Relaxed structures from a DFT study of interstitial N in a stack of amorphous HfO2 between TiN(111) electrodes with 5.2 more O per nm²

They can include metastable forms and reference structures, such as a clean host or a free molecule. Learned potentials proposed many of the starting structures, and made any amorphous part.

A periodic cell (Hf53N46O118Ti60), relaxed in r2SCAN:
277
Lattice="10.79 0 0 0.415 10.782 0 -0.3295 0.1799 26.0816" pbc="T T T"
Ti 7.978 1.767 0.043
Ti 8.855 4.636 0.011
Ti 5.862 3.937 0.085
Ti 6.659 6.784 0.061
Ti 4.701 8.966 0.067
Ti 7.549 9.737 0.055
N 8.419 0.099 1.136
N 0.49 0.813 1.137
N 3.372 1.523 1.107
N 6.291 2.237 1.134
N 1.305 3.699 1.091
N 4.185 4.432 1.095
N 7.149 5.11 1.136
N 10.038 5.853 1.134
N 2.161 6.581 1.093
N 7.949 8.012 1.127
N 10.858 8.713 1.088
N 2.979 9.479 1.09
N 9.202 2.98 1.155
N 5.044 7.292 1.177
N 5.911 10.185 1.167
Ti 6.711 0.588 2.343
Ti 9.626 1.292 2.31
Ti 1.714 2.011 2.31
Ti 4.635 2.735 2.308
Ti 7.535 3.447 2.336
Ti 10.45 4.187 2.317
Ti 2.562 4.902 2.288
Ti 5.446 5.609 2.317
Ti 8.37 6.326 2.319
Ti 0.484 7.06 2.277
Ti 3.391 7.767 2.298
Ti 6.311 8.486 2.343
Ti 9.22 9.207 2.326
Ti 1.32 9.936 2.31
Ti 4.225 10.653 2.311
N 2.143 0.354 3.569
N 5.049 1.068 3.589
N 7.96 1.782 3.594
N 0.067 2.498 3.578
N 2.966 3.217 3.56
N 5.881 3.931 3.584
N 8.791 4.643 3.587
N 0.893 5.374 3.556
N 3.797 6.097 3.558
N 6.717 6.809 3.58
N 9.619 7.528 3.569
N 1.732 8.262 3.552
N 4.636 8.988 3.573
N 7.55 9.688 3.595
N 10.453 10.411 3.58
Ti 1.31 3.685 4.844
Ti 4.222 4.416 4.807
Ti 7.141 5.165 4.837
Ti 10.019 5.847 4.831
Ti 2.132 6.579 4.791
Ti 5.037 7.301 4.824
Ti 10.881 8.738 4.84
Ti 2.997 9.469 4.835
Ti 8.379 0.123 4.851
Ti 0.475 0.819 4.856
Ti 3.385 1.542 4.859
Ti 6.286 2.268 4.863
Ti 9.196 2.961 4.873
Ti 7.952 8.001 4.851
Ti 5.871 10.178 4.859
N 6.712 0.593 6.015
N 4.628 2.734 6.031
N 2.528 4.894 5.955
N 5.489 5.642 5.983
N 8.36 6.31 6.024
N 0.475 7.064 5.985
N 3.399 7.794 5.995
N 9.219 9.216 6.003
N 9.606 1.303 6.071
N 1.732 2.039 6.056
N 7.534 3.456 6.071
N 10.448 4.172 6.061
N 6.312 8.496 6.063
N 1.291 9.912 6.056
N 4.223 10.673 6.059
Ti 3.783 6.054 7.02
Ti 2.119 0.327 7.133
Ti 5.816 3.977 7.144
Ti 0.906 5.437 7.132
Ti 9.592 7.509 7.068
Ti 1.768 8.208 7.12
Ti 5.1 1.056 7.185
Ti 7.939 1.722 7.249
Ti 0.065 2.498 7.177
Ti 3.008 3.307 7.15
Ti 8.789 4.673 7.21
Ti 6.725 6.792 7.196
Ti 4.642 9.007 7.181
Ti 7.624 9.765 7.183
Ti 10.347 10.429 7.231
O 5.019 7.277 8.316
O 3.382 1.573 8.383
O 1.337 3.769 8.355
O 4.157 4.577 8.435
O 10.015 5.949 8.435
O 2.869 9.456 8.385
O 5.977 10.072 8.422
O 6.248 2.458 8.469
O 9.169 2.877 8.476
O 7.119 5.06 8.468
O 2.224 6.431 8.496
O 10.93 8.681 8.504
O 8.092 8.08 8.6
O 0.427 0.675 8.699
N 8.749 10.81 8.72
Hf 3.896 6.462 9.72
Hf 9.853 7.481 9.841
Hf 9.49 1.435 9.923
Hf 1.524 9.867 9.886
Hf 6.781 3.784 10.014
Hf 7.333 9.689 9.969
Hf 1.194 4.455 10.198
Hf 3.745 1.493 10.26
O 10.71 3.028 10.586
O 7.713 2.074 10.696
O 5.376 5.358 10.745
O 0.27 6.165 10.832
O 3.003 7.989 10.776
O 3.177 10.643 10.819
O 5.306 0.207 10.857
O 5.814 8.218 10.87
O 5.149 2.815 11.001
O 2.486 2.927 11.115
O 0.396 8.662 11.087
O 8.392 8.027 11.22
O 8.074 5.275 11.325
O 2.733 5.493 11.383
O 0.227 0.529 11.495
Hf 6.633 6.61 11.869
Hf 4.475 9.368 11.878
O 7.999 10.437 11.964
Hf 1.506 7.186 12.113
Hf 6.447 1.42 12.251
Hf 4.14 4.175 12.269
Hf 0.77 2.466 12.465
O 7.089 3.404 12.698
O 0.263 4.407 12.737
O 9.481 2.353 12.759
Hf 9.067 4.357 12.967
O 2.566 8.955 12.955
Hf 8.834 8.908 13.11
O 2.307 1.09 13.179
O 5.454 5.282 13.286
O 5.334 10.591 13.325
O 10.626 7.79 13.437
O 4.906 7.939 13.4
Hf 1.235 10.476 13.425
O 4.816 2.505 13.506
O 7.553 7.276 13.539
O 2.716 3.873 13.823
O 10.023 10.415 13.895
O 2.031 6.59 14.131
O 7.004 1.349 14.317
O 0.394 1.589 14.519
Hf 9.174 1.508 14.631
Hf 6.301 3.596 14.603
O 9.424 5.634 14.711
Hf 3.126 2.06 14.783
O 8.487 3.439 14.783
Hf 3.326 8.179 14.783
O 7.741 9.433 14.871
Hf 6.255 7.329 15.116
Hf 6.095 10.754 15.132
O 2.088 9.822 15.207
Hf 0.141 6.771 15.301
O 6.805 5.441 15.518
Hf 2.879 4.995 15.596
O 4.329 6.567 15.574
O 4.632 3.869 15.752
O 5.098 9.019 15.772
O 4.214 0.974 16.066
O 10.286 8.531 16.122
O 0.978 5.118 16.283
O 2.355 2.878 16.427
Hf 8.581 4.675 16.453
O 1.94 7.477 16.488
O 8.729 1.008 16.602
O 6.982 3.206 16.732
Hf 8.709 9.681 16.842
O 7.244 8.041 16.941
Hf 1.277 9.395 17.015
O 6.852 10.71 17.247
O 9.905 3.329 17.324
O 9.779 6.121 17.397
Hf 5.454 4.687 17.633
O 3.378 5.149 17.611
O 1.594 0.459 17.662
O 3.391 9.037 17.758
O 7.35 5.377 17.933
O 10.456 10.282 17.91
Hf 5.446 9.16 17.958
Hf 10.534 1.499 18.107
Hf 7.156 1.798 18.236
Hf 3.164 1.856 18.151
O 5.149 2.746 18.298
Hf 0.415 4.704 18.295
Hf 3 7.037 18.285
O 5.085 7.06 18.268
Hf 8.258 7.05 18.589
O 8.589 9.117 18.825
O 1.097 2.819 19.009
O 1.231 8.644 18.981
O 4.569 10.829 18.993
O 8.98 1.592 19.362
O 1.586 5.972 19.411
Hf 2.667 10.129 19.57
O 7.24 3.368 19.711
O 5.124 4.998 19.769
O 6.271 1.073 19.909
O 9.849 4.652 19.858
O 5.963 8.814 19.907
O 3.406 2.719 20.025
Hf 10.29 9.417 19.953
O 0.483 0.333 20.062
O 3.429 7.833 20.183
O 7.48 6.576 20.316
Hf 5.348 3.019 20.48
Hf 5.366 6.836 20.581
Hf 1.774 1.909 20.925
Hf 8.862 3.121 20.881
Hf 5.58 10.572 20.996
Hf 9.475 6.327 21.173
O 0.077 7.846 21.192
Hf 1.924 6.791 21.302
O 3.207 10.816 21.498
O -0.09 2.612 21.852
O 4.927 1.565 22.025
O 3.665 6.031 21.985
O 10.055 10.198 21.989
O 8.495 4.712 22.176
O 0.58 5.517 22.177
O 7.303 10.207 22.191
O 7.739 2.098 22.347
O 2.485 3.316 22.435
O 5.602 4.045 22.402
O 6.223 6.818 22.467
O 5.042 9.115 22.466
O 8.848 7.641 22.611
O 1.874 8.411 22.573
Hf 8.436 0.424 23.226
Hf 7.047 8.5 23.218
Hf 10.688 8.589 23.26
Hf 0.666 3.794 23.359
Hf 3.761 4.618 23.388
Hf 3.341 9.522 23.363
Hf 7.071 5.266 23.454
Hf 5.937 2.258 23.573
O 8.884 9.435 24.488
O 2.163 5.007 24.631
O 0.944 9.961 24.611
O 6.594 0.679 24.676
O 4.329 2.96 24.717
O 7.14 3.616 24.748
O 5.157 5.623 24.703
O 9.281 1.426 24.795
O 1.293 2.316 24.772
O 10.113 4.328 24.805
O 7.919 6.511 24.808
O 0.121 7.272 24.79
O 3.214 8.059 24.819
O 3.881 10.818 24.807
O 6.061 8.66 24.938
Ti 1.758 0.574 25.998
Ti 0.555 5.6 26.04
Ti 3.505 6.353 26.042
Ti 4.702 1.213 26.065
Ti 10.502 2.632 26.073
Ti 2.627 3.351 26.07
Ti 9.261 7.648 26.075
Ti 1.427 8.443 26.054
Ti 10.204 10.585 26.058

A periodic cell (Hf53N46O118Ti60), relaxed in r2SCAN:
277
Lattice="10.79 0 0 0.415 10.782 0 -0.3295 0.1799 26.0816" pbc="T T T"
Ti 7.952 1.794 0.036
Ti 8.835 4.667 0
Ti 6.625 6.807 0.048
Ti 7.515 9.772 0.044
Ti 5.831 3.97 0.071
Ti 4.669 8.996 0.058
N 8.388 0.129 1.129
N 0.458 0.845 1.126
N 3.339 1.553 1.1
N 6.26 2.269 1.123
N 9.171 3.015 1.145
N 1.275 3.729 1.082
N 4.154 4.461 1.086
N 7.12 5.143 1.125
N 10.009 5.885 1.128
N 2.131 6.609 1.08
N 7.918 8.041 1.113
N 10.828 8.742 1.079
N 2.95 9.508 1.083
N 5.014 7.321 1.167
N 5.876 10.215 1.16
Ti 6.678 0.621 2.328
Ti 9.591 1.328 2.299
Ti 1.683 2.045 2.305
Ti 4.602 2.768 2.3
Ti 7.501 3.486 2.322
Ti 10.418 4.221 2.313
Ti 2.531 4.931 2.278
Ti 5.413 5.641 2.313
Ti 8.34 6.358 2.311
Ti 0.451 7.091 2.272
Ti 3.362 7.797 2.292
Ti 6.277 8.515 2.33
Ti 9.19 9.239 2.309
Ti 1.287 9.965 2.298
Ti 4.192 10.689 2.304
N 3.763 6.129 3.549
N 1.7 8.292 3.54
N 2.108 0.388 3.561
N 5.009 1.104 3.576
N 7.924 1.826 3.575
N 10.821 2.54 3.571
N 2.926 3.251 3.556
N 5.842 3.972 3.571
N 8.758 4.686 3.578
N 0.859 5.408 3.553
N 6.685 6.846 3.568
N 9.585 7.561 3.558
N 4.6 9.019 3.558
N 7.513 9.721 3.575
N 10.421 10.447 3.562
Ti 8.34 0.16 4.822
Ti 0.442 0.869 4.836
Ti 6.239 2.31 4.831
Ti 1.269 3.728 4.85
Ti 4.174 4.447 4.793
Ti 7.112 5.2 4.84
Ti 9.982 5.886 4.841
Ti 2.098 6.607 4.783
Ti 5.014 7.344 4.82
Ti 7.921 8.043 4.832
Ti 10.843 8.779 4.824
Ti 2.951 9.5 4.822
Ti 5.827 10.208 4.838
Ti 3.346 1.583 4.858
Ti 9.158 3.013 4.861
N 6.671 0.635 5.985
N 9.565 1.355 6.041
N 4.584 2.775 6.027
N 7.491 3.528 6.047
N 2.487 4.926 5.959
N 5.454 5.676 5.986
N 8.327 6.359 6.029
N 0.44 7.105 5.99
N 3.376 7.843 5.978
N 6.265 8.515 6.048
N 9.182 9.255 5.978
N 1.265 9.952 6.028
N 4.188 10.699 6.048
N 1.671 2.078 6.069
N 10.405 4.224 6.08
Ti 3.734 6.112 6.986
Ti 2.087 0.358 7.112
Ti 5.789 4.004 7.135
Ti 9.554 7.563 7.068
Ti 1.748 8.241 7.114
Ti 7.553 9.791 7.116
Ti 5.071 1.086 7.173
Ti 7.883 1.809 7.186
Ti 10.772 2.553 7.199
Ti 2.951 3.33 7.152
Ti 8.733 4.717 7.234
Ti 0.883 5.489 7.159
Ti 6.699 6.831 7.206
Ti 4.629 9.044 7.198
Ti 10.325 10.474 7.155
O 4.983 7.297 8.316
N 8.201 0.209 8.415
O 3.341 1.578 8.372
O 6.212 2.45 8.425
O 1.284 3.83 8.403
O 4.122 4.573 8.383
O 9.99 6.078 8.446
O 2.242 6.538 8.443
O 10.927 8.753 8.416
O 2.821 9.493 8.384
O 5.983 10.116 8.396
O 9.046 2.894 8.5
O 7.077 5.059 8.483
O 0.332 0.731 8.645
O 8.087 8.169 8.611
Hf 3.938 6.301 9.677
Hf 1.436 9.961 9.84
Hf 9.359 1.198 9.934
Hf 9.955 7.622 9.915
Hf 6.812 3.669 10.018
Hf 7.457 9.672 10.014
Hf 3.693 1.382 10.253
Hf 1.051 4.326 10.313
O 9.527 9.912 10.443
O 10.646 2.801 10.57
O 5.414 5.272 10.748
O 7.623 1.883 10.771
O 3.169 10.483 10.797
O 5.246 0.126 10.855
O 5.103 2.727 10.926
O 0.244 6.125 10.866
O 5.999 8.212 10.89
O 3.354 7.715 10.986
O 0.78 8.489 10.986
O 2.437 2.769 11.142
O 2.72 5.304 11.3
O 8.463 7.739 11.311
O 8.016 5.021 11.403
O 0.319 0.422 11.56
Hf 6.694 6.545 11.885
Hf 4.548 9.271 11.862
Hf 1.678 7.052 12.095
Hf 4.187 4.06 12.239
O 7.698 10.221 12.17
Hf 6.302 1.303 12.297
Hf 0.76 2.271 12.463
O 0.342 4.274 12.599
O 9.435 2.294 12.747
Hf 9.169 4.315 12.949
O 2.64 8.853 12.983
Hf 8.809 8.849 13.1
O 2.274 0.946 13.223
O 5.585 5.112 13.258
O 5.022 7.86 13.431
O 10.798 7.89 13.443
O 5.232 10.566 13.399
O 4.8 2.428 13.489
Hf 1.21 10.272 13.45
O 7.612 7.17 13.585
O 2.755 3.791 13.824
O 9.974 10.372 13.879
O 2.104 6.494 14.139
O 6.972 1.337 14.334
O 0.355 1.511 14.506
Hf 9.14 1.454 14.601
Hf 6.31 3.533 14.565
O 8.453 3.435 14.701
O 9.55 5.576 14.662
Hf 3.121 1.959 14.764
Hf 3.393 8.121 14.792
O 7.728 9.357 14.909
Hf 6.314 7.303 15.144
O 2.119 9.76 15.22
Hf 6.091 10.703 15.154
Hf 0.216 6.766 15.285
O 6.821 5.403 15.545
Hf 2.918 4.912 15.586
O 4.375 6.499 15.577
O 4.668 3.794 15.751
O 5.113 8.969 15.809
O 4.222 0.934 16.105
O 10.319 8.503 16.129
O 1.03 5.105 16.298
O 2.364 2.825 16.402
Hf 8.605 4.64 16.414
O 1.982 7.455 16.488
O 8.75 0.977 16.592
O 7.035 3.166 16.726
Hf 8.729 9.647 16.845
O 7.273 8.013 16.981
Hf 1.308 9.364 17.032
O 9.937 3.306 17.283
O 6.874 10.683 17.264
O 9.802 6.093 17.364
Hf 5.505 4.652 17.585
O 3.429 5.101 17.605
O 1.611 0.438 17.653
O 3.408 9.012 17.781
O 7.404 5.325 17.935
O 10.479 10.263 17.905
Hf 5.468 9.14 17.98
Hf 10.55 1.484 18.086
Hf 3.191 1.834 18.125
Hf 7.173 1.771 18.23
O 5.179 2.723 18.286
Hf 0.422 4.695 18.281
Hf 3.044 6.989 18.269
O 5.121 7.044 18.269
Hf 8.298 7.004 18.577
O 8.616 9.088 18.829
O 1.097 2.808 19
O 1.245 8.628 19.002
O 4.586 10.816 19.001
O 9.004 1.59 19.348
O 1.613 5.951 19.394
Hf 2.682 10.119 19.574
O 7.251 3.351 19.707
O 9.849 4.648 19.847
O 5.146 4.985 19.753
O 6.292 1.06 19.915
O 5.977 8.806 19.928
Hf 10.305 9.415 19.946
O 3.415 2.713 20.001
O 0.497 0.329 20.054
O 3.453 7.81 20.168
O 7.497 6.56 20.308
Hf 5.355 3.02 20.46
Hf 5.386 6.816 20.564
Hf 1.779 1.915 20.905
Hf 8.868 3.123 20.867
Hf 5.587 10.574 20.993
Hf 9.482 6.325 21.177
O 0.073 7.847 21.195
Hf 1.931 6.807 21.273
O 3.213 10.823 21.495
O -0.09 2.608 21.845
O 4.925 1.575 22.015
O 3.657 6.031 21.974
O 10.058 10.21 21.98
O 8.502 4.71 22.176
O 0.589 5.522 22.157
O 7.305 10.216 22.202
O 7.733 2.105 22.345
O 2.475 3.32 22.425
O 5.598 4.059 22.393
O 6.22 6.829 22.457
O 5.043 9.132 22.475
O 8.846 7.653 22.604
O 1.875 8.432 22.552
Hf 8.436 0.431 23.211
Hf 7.042 8.506 23.224
Hf 10.687 8.601 23.246
Hf 0.653 3.804 23.342
Hf 3.34 9.543 23.35
Hf 3.746 4.629 23.377
Hf 7.068 5.276 23.435
Hf 5.929 2.274 23.557
O 8.858 9.457 24.484
O 2.148 5.021 24.62
O 0.911 9.983 24.603
O 6.552 0.709 24.683
O 4.32 2.974 24.704
O 7.118 3.641 24.744
O 5.131 5.647 24.689
O 9.25 1.448 24.79
O 1.27 2.338 24.767
O 10.094 4.354 24.788
O 7.887 6.541 24.794
O 0.101 7.293 24.781
O 3.184 8.086 24.815
O 3.85 10.845 24.799
O 6.033 8.686 24.933
Ti 1.729 0.601 25.987
Ti 0.521 5.625 26.028
Ti 3.482 6.38 26.033
Ti 1.397 8.474 26.047
Ti 4.67 1.241 26.059
Ti 10.473 2.668 26.063
Ti 2.598 3.377 26.062
Ti 9.237 7.679 26.063
Ti 10.172 10.613 26.05

A periodic cell (Hf53N46O118Ti60), relaxed in r2SCAN:
277
Lattice="10.79 0 0 0.415 10.782 0 -0.3295 0.1799 26.0816" pbc="T T T"
Ti 8.015 1.8 0.04
Ti 8.891 4.673 0.001
Ti 6.691 6.81 0.049
Ti 7.586 9.767 0.041
Ti 5.882 3.966 0.068
Ti 4.72 8.991 0.05
N 8.447 0.13 1.128
N 0.521 0.842 1.125
N 3.397 1.552 1.108
N 6.321 2.268 1.122
N 9.234 3.014 1.143
N 1.336 3.73 1.083
N 4.216 4.46 1.088
N 7.178 5.141 1.127
N 10.069 5.883 1.131
N 2.192 6.607 1.079
N 7.982 8.038 1.118
N 10.888 8.743 1.079
N 3.012 9.505 1.085
N 5.076 7.325 1.164
N 5.938 10.212 1.15
Ti 6.743 0.621 2.329
Ti 9.656 1.321 2.301
Ti 1.753 2.043 2.305
Ti 4.669 2.765 2.311
Ti 7.566 3.482 2.323
Ti 10.481 4.218 2.317
Ti 2.595 4.928 2.276
Ti 5.477 5.646 2.314
Ti 8.409 6.356 2.323
Ti 0.516 7.085 2.272
Ti 3.428 7.792 2.298
Ti 6.339 8.514 2.329
Ti 9.249 9.239 2.315
Ti 1.355 9.964 2.298
Ti 4.255 10.686 2.305
N 1.771 8.285 3.541
N 2.179 0.381 3.558
N 5.078 1.092 3.579
N 7.995 1.818 3.576
N 0.103 2.535 3.572
N 2.994 3.246 3.559
N 5.908 3.965 3.565
N 8.827 4.685 3.578
N 0.929 5.403 3.557
N 3.833 6.128 3.555
N 6.759 6.842 3.57
N 9.655 7.557 3.566
N 4.673 9.013 3.564
N 7.584 9.714 3.578
N 10.492 10.437 3.563
Ti 8.418 0.147 4.834
Ti 0.523 0.864 4.827
Ti 6.315 2.293 4.832
Ti 9.235 3.026 4.838
Ti 4.243 4.445 4.791
Ti 7.164 5.162 4.836
Ti 2.168 6.596 4.787
Ti 5.124 7.344 4.826
Ti 7.99 8.04 4.845
Ti 10.915 8.763 4.812
Ti 3.021 9.493 4.833
Ti 5.916 10.202 4.844
Ti 3.418 1.566 4.858
Ti 1.347 3.719 4.854
Ti 10.056 5.876 4.859
N 6.754 0.611 6.008
N 9.652 1.344 6.028
N 4.649 2.761 6.034
N 7.572 3.522 6.027
N 2.561 4.92 5.972
N 5.529 5.671 5.981
N 0.531 7.08 5.978
N 3.449 7.828 5.988
N 9.251 9.245 5.989
N 1.358 9.942 6.01
N 1.745 2.071 6.068
N 10.476 4.207 6.087
N 8.41 6.358 6.056
N 6.347 8.51 6.061
N 4.269 10.687 6.052
Ti 3.823 6.095 6.993
Ti 2.171 0.366 7.113
Ti 7.957 1.855 7.133
Ti 5.866 4.003 7.126
Ti 9.72 7.59 7.122
Ti 7.602 9.735 7.139
Ti 5.151 1.073 7.19
Ti 0.049 2.528 7.214
Ti 3.014 3.326 7.174
Ti 0.948 5.462 7.179
Ti 6.776 6.811 7.224
Ti 1.773 8.231 7.153
Ti 4.702 9.027 7.199
Ti 10.49 10.391 7.152
Ti 8.805 4.701 7.26
O 8.432 0.267 8.289
O 5.051 7.279 8.307
O 3.408 1.551 8.378
O 6.315 2.413 8.353
O 9.119 2.856 8.447
O 1.349 3.809 8.412
O 4.206 4.581 8.355
O 7.11 5.019 8.439
O 10.025 6.006 8.416
O 2.357 6.535 8.402
N 10.979 8.719 8.437
O 2.946 9.502 8.371
O 6.104 10.095 8.445
O 0.405 0.734 8.615
O 8.078 8.126 8.601
Hf 4.036 6.334 9.748
Hf 1.439 9.866 9.73
Hf 9.36 1.17 10.024
Hf 6.803 3.617 10.05
Hf 9.894 7.721 9.961
Hf 7.216 9.406 10.2
Hf 3.561 1.286 10.291
Hf 0.958 4.366 10.326
O 9.295 9.869 10.41
O 10.583 2.803 10.518
O 7.549 1.762 10.714
O 5.411 5.128 10.732
O 5.019 2.582 10.848
O 0.307 6.27 10.764
O 3.208 7.719 10.916
O 5.848 8.05 10.94
O 3.048 10.413 10.936
O 5.545 10.773 10.87
O 8.162 4.86 11.121
O 2.368 2.721 11.164
O 2.701 5.278 11.236
O 0.717 8.694 11.271
O 0.148 0.482 11.413
O 8.386 7.689 11.377
Hf 4.479 9.158 11.954
Hf 6.766 6.034 12.132
Hf 1.643 6.987 12.138
Hf 4.072 3.941 12.181
O 7.526 10.13 12.215
Hf 6.176 1.25 12.251
O 0.304 4.351 12.445
Hf 0.624 2.302 12.487
O 9.296 2.27 12.654
Hf 9.048 4.302 12.951
O 2.636 8.704 13.012
Hf 1.069 10.01 13.054
Hf 8.704 8.811 13.152
O 1.96 0.848 13.264
O 5.197 5.184 13.315
O 5.101 10.612 13.427
O 4.693 2.398 13.474
O 10.74 7.845 13.483
O 4.913 7.917 13.591
O 7.482 7.259 13.677
O 2.63 3.708 13.804
O 9.984 10.39 13.777
O 6.896 1.4 14.226
O 2.061 6.453 14.182
Hf 6.272 3.665 14.417
Hf 9.107 1.469 14.56
O 0.195 2.003 14.566
Hf 2.943 1.885 14.714
O 8.366 3.41 14.697
O 9.524 5.547 14.677
Hf 3.291 8.156 14.883
O 7.702 9.498 14.952
O 1.883 9.729 15.101
Hf 6.214 7.369 15.212
Hf 6.032 10.808 15.155
Hf 0.149 6.758 15.328
Hf 2.892 4.872 15.553
O 6.716 5.454 15.598
O 4.668 3.869 15.73
O 4.262 6.572 15.749
O 5.074 9.067 15.845
O 4.125 0.98 16.107
O 10.21 8.52 16.144
O 1.019 5.105 16.318
O 2.34 2.833 16.379
Hf 8.55 4.649 16.384
O 1.861 7.484 16.531
O 8.707 1.018 16.571
O 7.006 3.205 16.745
Hf 8.673 9.705 16.853
O 7.218 8.081 17.014
Hf 1.223 9.405 16.968
O 9.88 3.355 17.311
O 9.78 6.112 17.343
O 6.819 10.756 17.28
Hf 5.485 4.689 17.508
O 1.572 0.465 17.619
O 3.382 5.065 17.625
O 3.364 9.028 17.73
O 7.388 5.358 17.944
O 10.433 10.315 17.897
Hf 10.515 1.53 18.044
Hf 5.433 9.183 17.974
Hf 3.175 1.868 18.077
Hf 7.146 1.817 18.209
Hf 3.034 6.982 18.214
O 5.157 2.756 18.276
Hf 0.405 4.721 18.255
O 5.11 7.077 18.292
Hf 8.286 7.033 18.553
O 8.59 9.123 18.852
O 1.069 2.83 18.982
O 1.193 8.677 18.986
O 4.556 10.837 18.989
O 8.99 1.624 19.341
O 1.586 5.988 19.38
Hf 2.647 10.135 19.525
O 7.234 3.385 19.73
O 5.125 5.018 19.766
O 6.26 1.103 19.918
O 9.844 4.675 19.866
O 5.956 8.849 19.944
Hf 10.294 9.448 19.922
O 3.39 2.726 19.983
O 0.48 0.354 20.051
O 3.423 7.834 20.137
O 7.497 6.607 20.308
Hf 5.322 3.064 20.429
Hf 5.375 6.846 20.537
Hf 8.862 3.148 20.839
Hf 1.762 1.923 20.863
Hf 5.557 10.612 20.965
Hf 9.47 6.346 21.154
Hf 1.927 6.83 21.239
O 0.063 7.864 21.19
O 3.213 10.829 21.47
O -0.093 2.62 21.853
O 4.911 1.614 22.017
O 3.65 6.06 21.976
O 10.088 10.227 22.003
O 8.507 4.732 22.178
O 0.601 5.539 22.171
O 7.308 10.268 22.215
O 7.757 2.12 22.365
O 2.492 3.348 22.425
O 5.615 4.078 22.41
O 6.217 6.847 22.459
O 5.044 9.17 22.489
O 8.846 7.677 22.618
O 1.88 8.438 22.554
Hf 8.468 0.445 23.208
Hf 7.034 8.537 23.185
Hf 10.697 8.6 23.232
Hf 0.671 3.816 23.306
Hf 3.329 9.579 23.33
Hf 3.764 4.653 23.355
Hf 7.084 5.3 23.426
Hf 5.959 2.28 23.523
O 8.896 9.484 24.507
O 0.97 9.988 24.615
O 6.577 0.752 24.709
O 4.373 2.979 24.706
O 7.152 3.656 24.744
O 2.211 5.031 24.651
O 5.162 5.656 24.707
O 9.3 1.451 24.797
O 1.324 2.349 24.775
O 10.156 4.356 24.803
O 7.944 6.513 24.814
O 0.145 7.305 24.789
O 3.229 8.102 24.811
O 3.898 10.844 24.807
O 6.099 8.689 24.936
Ti 1.788 0.602 25.986
Ti 0.576 5.629 26.029
Ti 3.54 6.39 26.033
Ti 1.462 8.472 26.041
Ti 10.226 10.614 26.046
Ti 4.715 1.249 26.069
Ti 10.537 2.668 26.062
Ti 2.658 3.372 26.059
Ti 9.293 7.675 26.061
